Crystal record: SrAg5Ga (I-4m2)

This crystal was modelled from SrAg5In (I-4m2; itself a constructed crystal) by replacing In by Ga.

Method
We optimised the atoms and lattice with plane-wave r2SCAN in our DFT code, keeping the symmetry. We then ran the hybrid HSE06 (our DFT code) on the result. For comparison we relaxed it with PBEsol (our DFT code).

Computing times, on virtual CPUs of a shared AMD EPYC server
Method | k-points | One run
r2SCAN (our DFT code) | 9×9×9 | 97 s on 1 CPU
PBEsol (our DFT code) | 9×9×9 | 75 s on 1 CPU
SCAN (VASP) | 9×9×9 | not given
HSE12s (our DFT code) | 7×7×7 | 90 s on 8 CPUs
HSE06 (our DFT code) | 7×7×7 | 59 s on 8 CPUs
One run is the wall time to compute the 7-atom cell from scratch, at fixed geometry with those k-points, plus any analysis of its bands, orbitals and charges, which differs between methods.

The resistivity is only the part that phonons cause in a perfect, ordered crystal, by the Boltzmann equation with harmonic phonons and no thermal expansion. In tests, half of 74 compounds measured 1.1 to 2 times r2SCAN's value, or 1.2 to 2.1 times PBEsol's, in part from their defects. A quarter measured more, carbides often several times as much, and a few about a third less than was computed. The mean over directions is the inverse of the mean conductivity, and is near a polycrystal's value. HSE06 tends to make a metal's bands too wide and its moments too large, so a GGA is often nearer to measurement. The density of states is a broadened average over interpolated bands, and can be 20% or more from the value at the Fermi level itself.

Structure
Tetragonal, I-4m2 (No. 119), with a = 7.196 Å, c = 5.393 Å
Sr 2a (0, 0, 0)
Ag 2d (1/2, 0, 1/4), 8g (0.307, 0.307, 0)
Ga 2c (0, 1/2, 1/4)

Properties
Property | r2SCAN | HSE06 | PBEsol
Formation energy (eV/atom) | −0.157 | n/a | −0.176
Volume per atom (Å³) | 19.95 | n/a | 19.27
Resistivity from phonons at 300 K (mean over directions), in μΩ cm | 25.5 | n/a | 20.0
Bulk modulus (GPa) | n/a | n/a | 80
Density of states at E_F (states/eV per atom) | 0.35 | 0.28 | 0.36
Shear modulus (GPa) | n/a | n/a | 21

It has no band gap in r2SCAN. It has none in HSE12s or HSE06 either.

Stability
At 0 K, r2SCAN finds no imaginary vibration in a supercell of 56 atoms.